Relaxed structures from a DFT study of the reaction O-H* + Si(nPr)Cl3 → O-SiCl3* + C3H8 (first ligand exchange) on α-cristobalite SiO2(101) with 4.9 single silanols per nm²

They can include metastable forms and reference structures, such as a clean host or a free molecule. Learned potentials proposed many of the starting structures, and made any amorphous part.

A slab (Cl3H15O64Si33), relaxed in r2SCAN+rVV10 with the first 40 atoms held:
115
Lattice="12.8567 0 0 -2.0524 12.6918 0 0 0 25" pbc="T T F"
H 7.08 2.814 6
H 3.353 5.987 6
H -0.375 9.16 6
H 8.755 12.333 6
H 1.73 0.184 6.474
H 10.859 3.357 6.474
H 7.132 6.53 6.474
H 3.405 9.703 6.474
O 5.86 1.102 7.332
O 2.133 4.275 7.332
O 11.262 7.448 7.332
O 7.535 10.621 7.332
Si 6.589 2.542 7.355
Si 2.862 5.715 7.355
Si -0.866 8.888 7.355
Si 8.264 12.061 7.355
Si 2.254 0.295 7.843
O 9.267 0.518 7.774
Si 11.383 3.467 7.843
O 5.539 3.691 7.774
Si 7.656 6.64 7.843
O 1.812 6.864 7.774
Si 3.929 9.813 7.843
O 10.941 10.037 7.774
O 0 2.816 7.898
O 9.129 5.989 7.898
O 5.402 9.162 7.898
O 1.675 12.335 7.898
Si 5.232 0.017 8.345
O 2.383 1.84 8.29
Si 1.505 3.19 8.345
O 11.512 5.013 8.29
Si 10.634 6.363 8.345
O 7.785 8.186 8.29
Si 6.907 9.536 8.345
O 4.058 11.358 8.29
O 7.806 2.577 8.414
O 4.078 5.75 8.414
O 0.351 8.923 8.414
O 9.481 12.096 8.414
Si 9.109 1.721 8.848
Si 10.778 11.238 8.847
O 10.408 2.678 8.863
Si 5.376 4.89 8.851
O 6.678 5.847 8.864
Si 1.649 8.065 8.852
O 2.953 9.02 8.865
O -0.772 12.189 8.865
O 5.261 0.637 9.836
O 1.549 3.846 9.815
O 10.645 7.007 9.825
O 6.916 10.156 9.835
O 8.947 1.137 10.346
O 5.18 4.293 10.339
O 10.556 10.665 10.337
O 1.443 7.505 10.354
O 0.159 2.134 11.214
Si 4.637 0.397 11.3
Si 0.901 3.572 11.26
O 9.215 5.363 11.273
Si 10.008 6.773 11.288
O 5.487 8.527 11.33
Si 6.306 9.923 11.308
O 1.831 11.658 11.316
O 3.609 1.588 11.649
O -0.145 4.747 11.612
O 9.008 7.984 11.653
O 5.3 11.146 11.656
Si -1.749 10.85 11.845
Si 9.478 1.377 11.858
Si 5.702 4.49 11.861
Si 1.95 7.654 11.884
O -0.283 10.185 11.972
O 10.941 0.745 12.093
O 7.17 3.854 12.052
O 3.426 7.031 12.055
O 9.591 2.943 12.212
O 5.827 6.058 12.22
O -1.585 12.41 12.236
O 2.071 9.206 12.342
O 5.822 0.442 12.407
Si 12.493 1.097 12.351
O 2.068 3.605 12.379
Si 8.695 4.281 12.366
O 11.198 6.767 12.383
Si 4.963 7.407 12.381
O 7.485 9.954 12.404
Si 1.228 10.586 12.365
Si 5.118 12.317 12.746
O 8.43 0.618 12.833
Si 3.379 2.744 12.765
O 4.665 3.719 12.838
Si -0.366 5.875 12.756
O 0.924 6.852 12.841
Si 8.815 9.115 12.806
O 10.094 10.102 12.849
O -0.148 1.781 13.814
O 1.351 11.314 13.819
O 8.79 4.885 13.864
O 5.218 7.904 13.906
H 0.756 1.752 14.159
O 3.005 2.069 14.199
H 9.662 5.101 14.213
O -0.702 5.166 14.178
O 4.936 11.615 14.203
H -0.413 4.255 14.301
O 8.668 8.481 14.283
H 4.644 8.567 14.301
H 3.514 1.301 14.478
H 7.86 7.995 14.474
H 1.236 10.774 14.604
Si 4.501 11.599 15.731
Cl 3.458 9.87 16.072
Cl 5.36 0.485 16.187
Cl 6.116 11.613 16.933
